Relaxed surfaces of Ti8C3N (R-3m)

Miller indices refer to the conventional cell with roughly a = 6.1 Å, c = 14.9 Å. A slab's termination, or an adsorbate's site, needn't be the most stable one. Unless it was free, the lattice is the bulk crystal's, which may come from another functional.

A (01-12) slab (6 C, 2 N and 16 Ti atoms), relaxed in RPBE with the first 12 atoms held:
24
Lattice="6.1131 0 0 0 6.1317 0 0 0 21.3163" pbc="T T F"
C 0.017 3.066 6.048
N 3.086 3.066 6.07
Ti 1.561 1.65 6.245
Ti 1.561 4.482 6.245
Ti 4.6 1.661 6.311
Ti 4.6 4.47 6.311
C 1.556 1.533 8.32
Ti 0.094 3.066 8.273
Ti 3.005 3.066 8.253
C 1.556 4.599 8.32
Ti 0.107 0 8.387
Ti 3.018 0 8.368
Ti 1.557 1.444 10.445
Ti 1.557 4.688 10.445
N 0.029 0 10.464
C 3.103 0 10.472
Ti 4.632 1.47 10.533
Ti 4.632 4.662 10.533
Ti 6.052 0 12.524
Ti 3.218 3.066 12.498
Ti 6.044 3.066 12.511
Ti 3.202 0 12.561
C 4.631 1.542 12.74
C 4.631 4.59 12.74

A (01-12) slab (6 C, 2 N and 16 Ti atoms), relaxed in RPBE with the first 12 atoms held:
24
Lattice="6.1131 0 0 0 6.1317 0 0 0 21.3163" pbc="T T F"
C 4.63 1.542 6.072
C 4.63 4.589 6.072
Ti 3.2 0 6.244
Ti 6.053 0 6.278
Ti 3.216 3.066 6.323
Ti 6.042 3.066 6.307
N 0.037 0 8.331
C 3.094 0 8.331
Ti 4.63 1.446 8.276
Ti 4.63 4.686 8.276
Ti 1.557 1.446 8.387
Ti 1.557 4.686 8.387
Ti 0.108 0 10.452
Ti 3.02 0 10.47
C 1.553 1.542 10.477
Ti 0.071 3.066 10.545
Ti 3.027 3.066 10.531
C 1.553 4.59 10.477
Ti 4.601 1.66 12.503
Ti 4.601 4.471 12.503
Ti 1.567 1.651 12.555
Ti 1.567 4.48 12.555
N 3.089 3.066 12.73
C 0.02 3.066 12.765

A (01-12) slab with Cl added as an adsorbate (6 C, 1 Cl, 2 N and 16 Ti atoms), relaxed in RPBE with the first 12 atoms held:
25
Lattice="6.1131 0 0 0 6.1317 0 0 0 21.3163" pbc="T T F"
C 0.017 3.066 6.048
N 3.086 3.066 6.07
Ti 1.561 1.65 6.245
Ti 1.561 4.482 6.245
Ti 4.6 1.661 6.311
Ti 4.6 4.47 6.311
C 1.556 1.533 8.32
Ti 0.094 3.066 8.273
Ti 3.005 3.066 8.253
C 1.556 4.599 8.32
Ti 0.107 0 8.387
Ti 3.018 0 8.368
Ti 1.552 4.666 10.396
Ti 1.559 1.442 10.468
Ti 4.634 1.453 10.543
Ti 4.631 4.651 10.519
N 0.034 6.121 10.476
C 3.098 6.119 10.484
Ti 3.217 3.057 12.566
Ti 6.061 3.06 12.578
Ti 3.214 6.113 12.593
Ti 6.057 6.105 12.556
C 4.642 1.522 12.736
C 4.637 4.573 12.695
Cl 1.575 4.631 14.074

A (01-12) slab with Cl added as an adsorbate (6 C, 1 Cl, 2 N and 16 Ti atoms), relaxed in RPBE with the first 12 atoms held:
25
Lattice="6.1131 0 0 0 6.1317 0 0 0 21.3163" pbc="T T F"
C 4.63 1.542 6.072
C 4.63 4.589 6.072
Ti 3.2 0 6.244
Ti 6.053 0 6.278
Ti 3.216 3.066 6.323
Ti 6.042 3.066 6.307
N 0.037 0 8.331
C 3.094 0 8.331
Ti 4.63 1.446 8.276
Ti 4.63 4.686 8.276
Ti 1.557 1.446 8.387
Ti 1.557 4.686 8.387
Ti 3.038 0 10.418
Ti 0.107 0 10.472
C 1.563 1.537 10.491
Ti 0.079 3.066 10.549
Ti 3.037 3.066 10.542
C 1.564 4.594 10.491
Ti 1.569 1.657 12.586
Ti 4.6 1.653 12.56
Ti 1.57 4.474 12.587
Ti 4.6 4.477 12.56
N 3.089 3.065 12.718
C 0.024 3.066 12.759
Cl 3.03 0.001 14.089
